Relaxed point defects in LuGaO3 (Pnma)

Each is one defect in a periodic cell, named by the atoms that it adds and removes. Nearby atoms may have rearranged, and its site needn't be the most stable one. Unless it was free, the lattice is the bulk crystal's, which may come from another functional.

One O vacancy (Ga16Lu16O47, charge +2), loosely relaxed in r2SCAN:
79
Lattice="0 0 10.3525 -5.4981 -7.4937 5.1762 5.4981 -7.4937 5.1762" pbc="T T T"
O 0.276 -1.799 3.192
O 1.691 -4.143 3.557
O -1.048 -4.15 4.19
Lu 0.401 -5.614 5.044
Ga -2.748 -7.488 5.196
Lu -0.37 -1.845 5.265
O -2.973 -5.61 5.707
O 2.522 -5.623 5.73
O 1.042 -7.957 6.175
O -4.421 -7.942 6.248
O 1.087 -3.259 6.161
O 3.734 -8.011 6.73
O -1.704 -3.362 6.808
O -1.764 -7.837 6.873
O -0.15 -5.594 7.149
Lu -3.121 -9.451 7.599
Ga 5.291 -7.556 7.645
Lu 2.318 -9.426 7.651
Lu -2.238 -5.524 7.746
Ga -0.02 -11.203 7.8
Ga -0.006 -7.488 7.78
Lu 3.103 -5.562 7.829
Ga 0.038 -3.721 7.752
O 0.238 -1.855 8.318
O 0.202 -9.337 8.393
O 1.684 -11.63 8.746
O 1.7 -4.132 8.748
O 1.663 -7 8.767
O 4.497 -7.036 9.321
O -1.18 -6.935 9.337
O -1.076 -11.623 9.396
O -1.039 -4.148 9.361
O -2.537 -9.265 9.718
O 2.99 -9.346 9.745
Lu 0.381 -13.111 10.203
Ga 2.753 -11.215 10.336
Ga 2.745 -7.481 10.326
Lu 0.398 -5.593 10.268
Ga -2.755 -3.799 10.334
Ga -2.768 -11.205 10.351
Ga 2.761 -3.762 10.352
Lu -0.421 -1.908 10.4
Lu -0.376 -9.439 10.502
Ga -2.623 -7.486 10.523
O -3.005 -5.661 10.985
O 2.558 -5.622 10.962
O -4.426 -7.841 11.233
O 1.061 -7.94 11.324
O 1.052 -3.332 11.328
O 1.1 -10.825 11.377
O 3.856 -7.921 11.91
O -1.688 -3.334 11.947
O -1.685 -10.828 11.955
O -1.627 -8.008 12.015
O -0.234 -13.171 12.305
O -0.231 -5.636 12.361
Lu 2.382 -9.317 12.785
Lu -3.109 -9.406 12.912
Ga -5.486 -7.497 12.944
Ga -0.008 -3.739 12.929
Ga 0.037 -11.307 12.957
Ga 0.022 -7.507 12.953
Lu -2.349 -5.597 13.102
Lu 3.13 -5.623 13.078
O 0.274 -9.422 13.538
O -3.806 -7.077 13.925
O 1.685 -7.07 13.915
O 1.634 -11.954 13.984
O -1.081 -11.679 14.524
O -1.05 -7.079 14.564
O 4.431 -7.107 14.563
O 2.934 -9.425 14.89
O -2.525 -9.359 15.001
Ga 2.712 -7.529 15.508
Lu 0.298 -13.055 15.581
Lu -0.369 -9.375 15.597
O 1.044 -10.842 16.509
O -1.65 -10.817 17.109
O -0.229 -13.1 17.649

One O vacancy (Ga16Lu16O47, charge +1, atomic moments summing to 0.5 μB), loosely relaxed in r2SCAN:
79
Lattice="0 0 10.3525 -5.4981 -7.4937 5.1762 5.4981 -7.4937 5.1762" pbc="T T T"
Ga -0.005 -3.745 2.588
O 0.256 -1.836 3.204
O 1.686 -4.171 3.569
O -1.059 -4.174 4.192
Lu 0.396 -5.624 5.056
Ga -2.749 -7.49 5.189
Ga 2.742 -3.736 5.179
Lu -0.383 -1.863 5.286
O -2.976 -5.618 5.764
O 2.522 -5.623 5.761
O -4.421 -7.945 6.213
O 1.056 -7.944 6.166
O 1.08 -3.281 6.169
O 3.787 -7.97 6.758
O -1.724 -7.888 6.83
O -1.694 -3.335 6.795
O -0.202 -5.61 7.155
Lu -3.128 -9.42 7.626
Lu 2.342 -9.394 7.66
Ga 5.401 -7.526 7.714
Ga -0.005 -11.226 7.782
Ga 0.008 -7.495 7.768
Lu -2.302 -5.604 7.838
Ga 0.017 -3.736 7.76
Ga 0.002 -0.002 7.774
Lu 3.128 -5.592 7.853
O 0.22 -9.358 8.375
O 0.232 -1.866 8.35
O 1.686 -11.666 8.752
O 1.686 -7.038 8.752
O 1.684 -4.176 8.755
O -1.075 -11.661 9.372
O -1.083 -7.011 9.354
O 4.465 -7.046 9.351
O -1.059 -4.181 9.359
O -2.528 -9.334 9.731
O 2.986 -9.36 9.752
Lu 0.389 -13.102 10.232
Ga 2.747 -7.491 10.343
Lu 0.398 -5.604 10.263
Ga -2.752 -3.76 10.342
Ga 2.753 -3.753 10.344
Ga 2.75 -11.235 10.351
Ga -2.721 -7.479 10.376
Lu -0.398 -1.891 10.437
Lu -0.391 -9.39 10.472
O -2.988 -5.625 10.961
O 2.543 -5.622 10.952
O -4.436 -7.892 11.306
O 1.062 -7.934 11.332
O 1.062 -3.318 11.34
O 1.077 -10.806 11.354
O 3.83 -7.928 11.938
O -1.677 -3.309 11.949
O -1.682 -10.806 11.954
O -1.673 -7.946 11.954
O -0.221 -13.143 12.331
O -0.228 -5.625 12.353
Lu 2.367 -9.341 12.808
Ga 0.017 -11.267 12.946
Lu -3.131 -9.369 12.854
Ga 0.004 -7.499 12.941
Lu -2.357 -5.615 13.057
Lu 3.134 -5.627 13.057
O 0.242 -9.388 13.538
O -3.816 -7.058 13.938
O 1.682 -7.061 13.924
O 1.656 -11.799 13.957
O -1.074 -11.681 14.531
O -1.066 -7.066 14.546
O 4.432 -7.071 14.556
O 2.962 -9.389 14.909
O -2.527 -9.362 14.955
Lu 0.352 -13.085 15.498
Ga 2.735 -7.508 15.521
Lu -0.387 -9.368 15.619
O 1.058 -10.814 16.514
O -1.663 -10.807 17.111
O -0.228 -13.107 17.573

One Lu vacancy (Ga16Lu15O48, charge -3), loosely relaxed in r2SCAN:
79
Lattice="0 0 10.3525 -5.4981 -7.4937 5.1762 5.4981 -7.4937 5.1762" pbc="T T T"
O 0.223 -1.898 3.187
O 1.692 -4.211 3.578
O -1.068 -4.208 4.181
Lu 0.405 -5.62 5.082
Ga -2.754 -7.487 5.187
Ga 2.754 -7.486 5.183
Ga -2.754 -3.754 5.187
Ga 2.754 -3.754 5.182
Lu -0.403 -1.837 5.269
O -2.986 -5.62 5.819
O 2.53 -5.62 5.822
O 1.045 -7.898 6.142
O 1.044 -3.343 6.142
O -4.448 -7.945 6.155
O -1.645 -7.985 6.733
O -1.644 -3.255 6.732
O 3.822 -7.954 6.756
O -0.275 -5.621 7.158
Lu -3.148 -9.345 7.668
Lu 2.368 -9.349 7.658
Ga -0.01 -7.505 7.759
Ga -0.01 -3.736 7.758
Lu -2.38 -5.619 7.928
Lu 3.213 -5.621 7.957
O 0.228 -9.374 8.379
O 0.227 -1.867 8.378
O -3.698 -7.209 8.614
O 1.658 -7.045 8.745
O 1.659 -4.195 8.744
O 1.706 -11.692 8.767
O 4.36 -7.138 9.299
O -1.071 -11.648 9.385
O -1.065 -7.067 9.357
O -1.065 -4.175 9.357
O -2.544 -9.368 9.762
O 2.952 -9.388 9.761
Lu 0.383 -13.114 10.189
Lu 0.368 -5.621 10.232
Ga 2.771 -7.484 10.342
Ga -2.88 -7.438 10.353
Lu -0.429 -9.361 10.466
Lu -0.43 -1.878 10.466
O -2.887 -5.62 10.92
O 2.49 -5.62 10.939
O 1.05 -10.789 11.33
O 1.07 -7.932 11.338
O 1.069 -3.307 11.337
O -4.375 -8.069 11.41
O -1.676 -10.781 11.932
O -1.685 -7.924 11.953
O 3.815 -7.922 11.955
O -1.685 -3.317 11.952
O -0.209 -13.114 12.302
O -0.21 -5.621 12.336
Lu -3.13 -9.384 12.834
Lu 2.35 -9.391 12.844
Ga -5.467 -7.455 12.89
Ga 0.002 -7.489 12.941
Ga 0.002 -3.752 12.94
Ga 0.031 -14.934 13.004
Ga 0.032 -11.295 13.003
Lu -2.366 -5.622 12.993
Lu 3.187 -5.62 13.005
O 0.223 -9.343 13.539
O 1.8 -11.524 13.79
O -3.793 -7.042 13.943
O 1.693 -7.03 13.93
O -1.138 -11.594 14.475
O -1.067 -7.033 14.534
O 4.428 -7.088 14.562
O 2.954 -9.366 14.938
O -2.547 -9.346 14.938
Ga -2.728 -11.25 15.518
Ga 2.618 -11.297 15.529
Lu -0.404 -9.405 15.621
O 1.123 -10.666 16.586
O -1.683 -10.813 17.131
O -0.205 -13.115 17.698
Ga 0.031 -11.28 18.066

One Lu vacancy (Ga16Lu15O48, charge -2, atomic moments summing to 0.9 μB), loosely relaxed in r2SCAN:
79
Lattice="0 0 10.3525 -5.4981 -7.4937 5.1762 5.4981 -7.4937 5.1762" pbc="T T T"
Ga -0.01 -3.737 2.594
O 0.207 -1.858 3.202
O 1.687 -4.183 3.57
O -1.06 -4.188 4.196
Lu 0.398 -5.621 5.074
Ga -2.747 -7.496 5.184
Ga -2.747 -3.745 5.184
Lu -0.381 -1.886 5.301
O -2.985 -5.62 5.804
O 2.529 -5.62 5.755
O -4.43 -7.965 6.138
O 1.059 -7.882 6.161
O 1.059 -3.358 6.161
O -1.648 -7.979 6.738
O -1.647 -3.261 6.738
O 3.816 -7.92 6.79
O -0.26 -5.62 7.159
Lu 2.364 -9.356 7.653
Lu -3.148 -9.347 7.676
Ga -0.007 -7.496 7.775
Ga -5.435 -7.422 7.779
Ga -0.008 -3.745 7.776
Lu -2.373 -5.621 7.913
Lu 3.146 -5.62 7.854
O 0.228 -9.367 8.375
O 0.228 -1.874 8.375
O -3.7 -7.2 8.612
O 1.719 -11.672 8.762
O 1.663 -7.036 8.761
O 1.663 -4.204 8.761
O 4.343 -7.022 9.27
O -1.068 -11.629 9.39
O -1.067 -7.068 9.363
O -1.067 -4.174 9.363
O 2.996 -9.338 9.744
O -2.551 -9.366 9.778
Lu 0.394 -13.114 10.147
Ga -2.746 -11.239 10.35
Lu 0.348 -5.621 10.256
Ga 2.736 -7.472 10.372
Ga -2.882 -7.43 10.354
Ga 2.734 -3.768 10.373
Lu -0.433 -9.354 10.459
Lu -0.432 -1.887 10.459
O -2.891 -5.62 10.931
O 2.481 -5.62 10.975
O 1.068 -10.769 11.314
O 1.058 -7.94 11.349
O 1.057 -3.3 11.349
O -4.382 -8.065 11.401
O 3.826 -7.923 11.938
O -1.682 -10.816 11.967
O -1.684 -7.933 11.953
O -1.685 -3.308 11.953
O -0.213 -13.114 12.265
O -0.216 -5.62 12.362
Lu -3.134 -9.379 12.83
Lu 2.35 -9.387 12.852
Ga -5.468 -7.465 12.888
Ga -0.009 -7.504 12.946
Ga 0.065 -11.312 12.954
Lu -2.364 -5.621 12.996
Lu 3.179 -5.62 13.039
O 0.207 -9.383 13.554
O 1.798 -11.534 13.787
O -3.778 -7.062 13.938
O 1.687 -7.057 13.923
O -1.156 -11.71 14.446
O -1.06 -7.053 14.548
O 4.43 -7.106 14.565
O -2.503 -9.398 14.92
O 2.947 -9.369 14.954
Ga 2.616 -11.305 15.529
Ga 2.753 -7.496 15.526
Lu -0.381 -9.355 15.654
O 1.115 -10.669 16.576
O -1.672 -10.813 17.114
O -0.201 -13.114 17.739
Ga 0.03 -11.27 18.065

One Ga vacancy (Ga15Lu16O48, charge -3), loosely relaxed in r2SCAN:
79
Lattice="0 0 10.3525 -5.4981 -7.4937 5.1762 5.4981 -7.4937 5.1762" pbc="T T T"
O 0.178 -1.993 3.104
O 1.663 -4.278 3.614
O -1.078 -4.217 4.173
Lu 0.391 -5.606 5.109
Lu -0.394 -1.795 5.109
O -2.937 -5.596 5.744
O 2.529 -5.599 5.801
O -4.337 -7.85 6.017
O 0.992 -7.875 6.12
O 1.043 -3.269 6.154
O -1.665 -7.883 6.742
O 3.656 -7.893 6.732
O -1.669 -3.288 6.765
O -0.23 -5.606 7.193
Lu 2.375 -9.353 7.68
Lu -3.308 -9.114 7.654
Ga 0 -7.493 7.762
Lu -2.377 -5.634 7.845
Ga -0.005 -3.704 7.783
Ga 0 0.001 7.762
Lu 3.309 -5.866 7.874
O 0.229 -9.379 8.332
O 0.234 -1.869 8.465
O 1.722 -4.24 8.724
O 1.669 -11.698 8.76
O -3.656 -7.092 8.793
O 1.666 -7.102 8.781
O -1.112 -4.259 9.324
O -1.042 -11.716 9.371
O -0.991 -7.109 9.405
O 4.337 -7.137 9.507
O -2.528 -9.386 9.725
O 2.937 -9.389 9.782
Lu 0.409 -5.593 10.181
Lu 0.395 -13.19 10.42
Ga -2.748 -11.239 10.351
Ga 2.749 -11.24 10.351
Lu -0.391 -9.379 10.415
Ga -2.699 -7.489 10.373
Ga 2.726 -7.49 10.434
Ga -2.749 -3.746 10.35
Lu -0.404 -1.703 10.665
O -2.995 -5.616 10.967
O 2.466 -5.608 11.01
O -4.444 -7.955 11.327
O 1.056 -3.283 11.288
O 1.079 -10.767 11.353
O 1.064 -7.976 11.377
O -1.663 -10.705 11.911
O -1.698 -3.317 11.95
O -1.671 -7.947 11.951
O 3.771 -7.921 12.053
O -0.234 -5.627 12.28
O -0.179 -12.992 12.421
Lu -3.174 -9.366 12.814
Lu 2.359 -9.407 12.842
Ga 0 -7.493 12.939
Ga 0.044 -3.793 12.919
Ga -0.044 -11.193 12.958
Lu -2.359 -5.578 13.035
Lu 3.174 -5.618 13.062
O 0.235 -9.358 13.597
O -3.771 -7.064 13.825
O 1.698 -11.668 13.927
O 1.672 -7.037 13.925
O -1.064 -7.009 14.5
O 4.444 -7.029 14.55
O -1.055 -11.702 14.59
O -2.465 -9.377 14.867
O 2.995 -9.369 14.91
Lu 0.403 -13.284 15.211
Ga -2.725 -7.495 15.444
Ga -2.749 -11.239 15.527
Ga 2.7 -7.496 15.504
Lu -0.409 -9.392 15.696
O 1.111 -10.726 16.551
O -1.722 -10.744 17.154
O -0.234 -13.116 17.413
Ga 0.005 -11.281 18.094

One Ga vacancy (Ga15Lu16O48, charge -2, atomic moments summing to 0.9 μB), loosely relaxed in r2SCAN:
79
Lattice="0 0 10.3525 -5.4981 -7.4937 5.1762 5.4981 -7.4937 5.1762" pbc="T T T"
O 0.192 -1.986 3.151
O 1.653 -4.251 3.606
O -1.077 -4.21 4.169
Lu 0.389 -5.605 5.113
Ga -2.749 -3.746 5.175
Lu -0.398 -1.812 5.177
O -2.939 -5.596 5.749
O 2.524 -5.593 5.788
O -4.351 -7.851 6.03
O 0.989 -7.873 6.119
O 1.048 -3.275 6.162
O -1.672 -7.883 6.75
O 3.658 -7.89 6.727
O -1.666 -3.283 6.762
O -0.228 -5.607 7.199
Lu 2.37 -9.346 7.672
Lu -3.279 -9.14 7.665
Ga 0 -7.492 7.762
Ga -0.007 -3.71 7.788
Lu 3.281 -5.843 7.858
Lu -2.372 -5.64 7.853
O 0.227 -9.378 8.328
O 0.231 -1.867 8.455
O 1.719 -4.23 8.729
O 1.665 -11.702 8.764
O -3.659 -7.095 8.799
O 1.673 -7.101 8.774
O -1.113 -4.252 9.329
O -1.047 -11.71 9.364
O -0.989 -7.112 9.406
O 4.351 -7.137 9.493
O -2.524 -9.392 9.737
O 2.94 -9.389 9.777
Lu 0.405 -5.595 10.177
Lu 0.401 -13.175 10.352
Ga -2.749 -11.239 10.35
Lu -0.39 -9.381 10.415
Ga -2.693 -7.493 10.376
Ga 2.708 -7.503 10.419
Lu -0.425 -1.71 10.63
O -2.983 -5.616 10.973
O 2.475 -5.614 10.995
O -4.437 -7.95 11.339
O 1.057 -3.259 11.305
O 1.077 -10.775 11.357
O 1.064 -7.98 11.377
O -1.652 -10.735 11.92
O -1.686 -3.3 11.948
O -1.668 -7.961 11.957
O 3.783 -7.922 12.02
O -0.239 -5.625 12.275
O -0.192 -12.998 12.374
Lu -3.168 -9.379 12.819
Lu 2.36 -9.397 12.836
Ga -5.498 -7.492 12.939
Ga 0 -7.492 12.939
Ga 0.028 -3.793 12.907
Ga -0.028 -11.191 12.97
Lu -2.362 -5.587 13.04
Lu 3.171 -5.606 13.058
O 0.239 -9.359 13.603
O 1.686 -11.686 13.93
O -3.782 -7.062 13.856
O 1.669 -7.024 13.92
O -1.065 -7.005 14.5
O 4.437 -7.034 14.539
O -1.057 -11.726 14.572
O -2.474 -9.371 14.882
O 2.983 -9.369 14.903
Lu 0.423 -13.275 15.246
Ga -2.749 -11.239 15.527
Ga 2.749 -11.239 15.527
Ga -2.71 -7.483 15.458
Ga 2.694 -7.492 15.502
Lu -0.404 -9.39 15.699
O 1.113 -10.734 16.548
O -1.718 -10.754 17.147
O -0.23 -13.117 17.423
Ga 0.006 -11.274 18.09

One interstitial O atom (Ga16Lu16O49, charge -2), loosely relaxed in r2SCAN:
81
Lattice="0 0 10.3525 -5.4981 -7.4937 5.1762 5.4981 -7.4937 5.1762" pbc="T T T"
Ga 0.048 -3.72 2.628
O 0.306 -1.857 3.231
O 1.691 -4.206 3.579
O -1.063 -4.151 4.228
Lu 0.496 -5.523 5.072
Ga 2.811 -7.471 5.236
Ga -2.751 -7.439 5.196
Lu -0.349 -1.906 5.309
O -3.042 -5.558 5.793
O 2.618 -5.643 5.836
O 1.071 -3.365 6.109
O -4.386 -7.947 6.191
O 1.096 -7.939 6.153
O 3.885 -7.962 6.803
O -1.67 -7.91 6.769
O -1.565 -3.286 6.82
O -0.216 -5.621 7.138
Lu 2.359 -9.367 7.599
Lu -3.064 -9.391 7.713
Ga 0.016 -7.471 7.709
Ga -5.449 -7.496 7.779
Ga 0.067 -3.754 7.767
Lu -2.335 -5.563 7.855
Lu 3.167 -5.572 7.977
O 0.218 -9.392 8.285
O 0.254 -1.858 8.358
O 1.685 -7.115 8.736
O 1.642 -11.654 8.801
O -3.732 -7.056 8.76
O -1.262 -11.998 8.95
O 1.546 -4.282 8.893
O -1.015 -7.045 9.348
O 4.49 -7.035 9.374
O -1.057 -4.185 9.392
O 3.068 -9.325 9.649
O -2.376 -9.396 9.802
Lu 0.271 -13.052 10.255
Ga 2.823 -7.504 10.309
Lu 0.42 -5.626 10.293
Ga 2.776 -11.173 10.394
Lu -0.127 -9.16 10.388
Ga -2.685 -7.505 10.354
Ga -2.703 -3.775 10.378
Ga -2.469 -11.264 10.461
Lu -0.341 -1.859 10.454
O 2.606 -5.584 10.808
O -0.538 -11.148 10.885
O -2.924 -5.641 10.985
O -4.371 -7.971 11.32
O 1.154 -7.692 11.381
O 1.102 -3.277 11.38
O 1.487 -10.379 11.487
O -1.585 -7.947 11.932
O 3.849 -7.927 11.938
O -1.658 -3.347 12.015
O -0.162 -13.123 12.44
O -0.191 -5.59 12.397
O -2.121 -10.976 12.482
Ga -0.079 -11.129 12.798
Lu -3.141 -9.245 12.831
Ga -5.456 -7.447 12.91
Lu 3.064 -5.718 12.904
Lu 2.473 -9.303 12.976
Ga 0.015 -7.463 12.992
Lu -2.332 -5.534 13.099
O 0.244 -9.319 13.538
O 1.731 -11.649 13.936
O -3.779 -7.018 13.897
O 1.725 -7.086 13.989
O -0.969 -11.592 14.613
O 4.494 -7.17 14.563
O -1.059 -6.972 14.563
O -2.523 -9.306 14.907
O 3.003 -9.383 15.078
Lu 0.457 -13.068 15.317
Ga -2.735 -11.181 15.484
Lu -0.382 -9.395 15.632
O 1.109 -10.826 16.527
O -1.656 -10.72 17.038
O -0.201 -13.168 17.366
Ga -0.028 -11.305 18.055

One interstitial O atom (Ga16Lu16O49, charge -1, atomic moments summing to 0.9 μB), loosely relaxed in r2SCAN:
81
Lattice="0 0 10.3525 -5.4981 -7.4937 5.1762 5.4981 -7.4937 5.1762" pbc="T T T"
Ga 0.04 -3.732 2.609
Ga 0.01 -0.021 2.628
O 0.307 -1.867 3.217
O 1.688 -4.21 3.587
O -1.048 -4.2 4.19
Lu 0.442 -5.585 5.08
Ga -2.655 -3.702 5.118
Ga -2.74 -7.46 5.19
Ga 2.776 -7.484 5.229
Lu -0.345 -1.859 5.309
O 2.546 -5.66 5.809
O -3.001 -5.549 5.787
O 1.063 -3.345 6.116
O 1.072 -7.951 6.162
O -4.408 -7.917 6.17
O 3.854 -7.966 6.796
O -1.678 -7.906 6.779
O -1.567 -3.261 6.799
O -0.222 -5.625 7.152
Lu 2.362 -9.393 7.587
Lu -3.08 -9.355 7.712
Ga 0.018 -7.472 7.738
Ga 0.03 -3.744 7.762
Lu -2.348 -5.593 7.859
Lu 3.14 -5.59 7.914
O 0.236 -9.377 8.327
O 0.239 -1.851 8.382
O 1.677 -11.669 8.75
O 1.675 -7.056 8.746
O -3.749 -7.072 8.77
O 1.607 -4.211 8.832
O -1.218 -11.887 9.181
O -1.03 -7.053 9.371
O 4.479 -7.013 9.405
O -1.075 -4.194 9.373
O 3.176 -9.288 9.553
O -2.399 -9.403 9.803
Lu 0.345 -13.149 10.284
Ga 2.805 -7.499 10.311
Lu 0.432 -5.608 10.272
Ga -2.657 -11.257 10.389
Lu -0.203 -9.151 10.42
Ga -2.703 -7.501 10.364
Ga -2.723 -3.777 10.357
Lu -0.366 -1.865 10.479
O 2.588 -5.573 10.892
O -2.949 -5.631 10.961
O 0.036 -11.162 11.093
O 1.65 -10.131 11.216
O 1.104 -7.668 11.346
O -4.373 -7.946 11.353
O 1.093 -3.28 11.368
O 3.85 -7.912 11.934
O -1.639 -7.936 11.966
O -1.653 -3.345 11.98
O -1.996 -11 12.214
O -0.216 -13.191 12.441
O -0.209 -5.592 12.373
Lu -3.153 -9.336 12.835
Ga -5.467 -7.468 12.936
Ga -0.089 -11.214 12.959
Lu 2.472 -9.281 12.959
Ga 0.019 -7.461 12.969
Lu 3.116 -5.675 12.999
Lu -2.34 -5.593 13.058
O 0.254 -9.353 13.495
O 1.687 -11.65 13.882
O -3.798 -7.024 13.933
O 1.702 -7.089 13.968
O 4.434 -7.136 14.542
O -1.03 -11.622 14.596
O -1.053 -7.026 14.565
O -2.512 -9.333 14.916
O 2.977 -9.39 15.062
Lu 0.426 -13.079 15.399
Ga -2.743 -11.199 15.536
Lu -0.382 -9.379 15.622
O 1.066 -10.843 16.498
O -1.651 -10.738 17.1
O -0.217 -13.135 17.471
Ga -0.016 -11.27 18.127

One interstitial Lu atom (Ga16Lu17O48, charge +3), loosely relaxed in r2SCAN:
81
Lattice="0 0 10.3525 -5.4981 -7.4937 5.1762 5.4981 -7.4937 5.1762" pbc="T T T"
O 0.254 -1.874 3.161
O 1.658 -4.205 3.605
O -1.01 -4.303 4.15
Ga 2.82 -7.406 5.125
Lu 0.419 -5.69 5.1
Ga -2.77 -7.492 5.188
Ga -2.496 -3.953 5.2
Ga 2.664 -3.775 5.189
Lu -0.285 -1.868 5.27
O -2.992 -5.638 5.81
O 2.546 -5.605 5.771
O 1.081 -7.859 6.077
O -4.41 -7.921 6.19
O 1.036 -3.333 6.21
O 3.888 -7.858 6.722
O -1.676 -3.271 6.738
O -1.708 -7.91 6.785
Lu 2.451 -9.368 7.174
O -0.231 -5.643 7.176
Lu -3.131 -9.368 7.671
Ga -0.031 -7.479 7.709
Ga -5.469 -7.473 7.762
Ga -0.029 -3.783 7.774
Lu -2.362 -5.695 7.893
Lu 3.138 -5.603 7.864
O 0.231 -9.368 8.009
O 0.111 -1.873 8.39
O 1.699 -11.547 8.829
O 1.701 -7.19 8.832
O -3.841 -7.034 8.783
O 1.642 -4.22 8.79
O 4.487 -6.948 9.335
O -1.083 -4.267 9.32
O -1.063 -11.566 9.405
O -1.062 -7.17 9.408
O 3.257 -9.376 9.486
O -2.65 -9.367 9.842
Lu 1.316 -9.371 9.752
Lu 0.372 -5.676 10.25
Lu 0.374 -13.053 10.253
Ga -2.68 -3.834 10.301
Ga -2.833 -7.465 10.365
Ga 2.993 -7.286 10.385
Ga 2.728 -3.748 10.364
Lu -0.319 -1.873 10.505
O -2.952 -5.634 10.945
O 2.503 -5.599 10.989
Lu -0.892 -9.367 11.055
O 1.015 -10.745 11.358
O 1.026 -7.995 11.36
O -4.46 -7.903 11.389
O 1.087 -3.319 11.365
O 3.822 -7.97 11.918
O -1.609 -3.383 11.897
O -1.842 -10.871 12.108
O -1.84 -7.863 12.109
O -0.222 -13.07 12.342
O -0.221 -5.668 12.338
Ga 0.029 -3.769 12.937
Ga 0.036 -11.287 13.025
Lu -3.311 -9.367 12.968
Lu 2.396 -9.37 12.955
Ga 5.469 -7.457 12.953
Ga 0.039 -7.448 13.025
Lu -2.36 -5.641 13.038
Lu 3.137 -5.544 13.071
O 0.172 -9.367 13.491
O 1.739 -11.648 13.883
O 1.74 -7.084 13.885
O -3.856 -7.02 13.968
O 4.417 -6.972 14.5
O -1.066 -11.656 14.579
O -1.063 -7.083 14.582
O -2.568 -9.367 14.976
O 2.976 -9.367 15.075
Lu 0.417 -13.046 15.451
Lu -0.434 -9.365 15.641
O 1.08 -10.875 16.427
O -1.707 -10.823 17.135
O -0.231 -13.092 17.527
Ga -0.032 -11.256 18.059

One interstitial Lu atom (Ga16Lu17O48, charge +2, atomic moments summing to 0.9 μB), loosely relaxed in r2SCAN:
81
Lattice="0 0 10.3525 -5.4981 -7.4937 5.1762 5.4981 -7.4937 5.1762" pbc="T T T"
O 0.258 -1.877 3.148
O 1.633 -4.235 3.612
O -1.021 -4.431 4.13
Lu 0.397 -5.759 5.075
Ga -2.541 -3.917 5.116
Ga -2.773 -7.493 5.197
Ga 2.808 -7.438 5.175
Ga 2.614 -3.794 5.204
Lu -0.303 -1.872 5.247
O -2.99 -5.627 5.8
O 2.51 -5.627 5.797
O 1.055 -7.939 6.111
O -4.409 -7.913 6.189
O 1.029 -3.312 6.208
O -1.688 -3.22 6.694
O -1.7 -7.919 6.791
O 3.859 -7.883 6.777
O -0.269 -5.629 7.128
Lu 2.433 -9.455 7.22
Lu -3.146 -9.375 7.637
Ga -0.029 -7.483 7.715
Ga -0.007 -11.24 7.773
Ga -5.461 -7.461 7.751
Ga -0.032 -3.779 7.757
Lu -2.365 -5.686 7.875
Lu 3.124 -5.605 7.876
O 0.238 -9.372 8.314
O 0.154 -1.894 8.406
O 1.608 -7.067 8.732
O 1.66 -11.713 8.765
O -3.85 -7.01 8.771
O 1.656 -4.211 8.783
O 3.339 -9.688 9.292
O 4.551 -6.907 9.339
O -1.074 -4.289 9.297
O -1.119 -11.598 9.417
O -1.11 -7.158 9.395
O -2.755 -9.382 9.785
Lu 1.591 -8.987 9.884
Lu 0.395 -13.038 10.241
Lu 0.384 -5.71 10.259
Ga -2.653 -3.834 10.279
Ga -2.86 -7.468 10.361
Ga 2.723 -3.72 10.37
Lu -0.315 -1.864 10.504
Ga 3.205 -7.111 10.568
Lu -0.85 -9.409 10.687
O -2.957 -5.62 10.935
O 2.505 -5.509 11.078
O 1.058 -10.649 11.269
O -4.482 -7.891 11.378
O 0.832 -7.902 11.427
O 1.087 -3.303 11.374
O -1.595 -3.395 11.863
O -1.791 -10.824 12.017
O -1.836 -7.944 12.017
O 3.853 -7.925 12.115
O -0.223 -13.046 12.319
O -0.244 -5.67 12.337
Ga 0.009 -11.232 12.949
Lu -3.255 -9.383 12.928
Ga 0.009 -3.795 12.946
Lu 2.379 -9.372 13.001
Ga -0.047 -7.506 13.009
Lu -2.371 -5.681 13.021
Lu 3.153 -5.571 13.169
O 0.208 -9.396 13.55
O 1.734 -11.626 13.865
O 1.719 -7.112 13.931
O -3.835 -7.065 13.965
O -1.082 -11.638 14.551
O -1.083 -7.159 14.578
O 4.446 -6.991 14.582
O -2.584 -9.367 14.977
O 2.995 -9.381 15.081
Lu 0.44 -12.971 15.453
Lu -0.445 -9.385 15.631
O 1.062 -10.857 16.45
O -1.658 -10.775 17.145
O -0.249 -13.091 17.53
Ga 0.016 -14.957 18.174
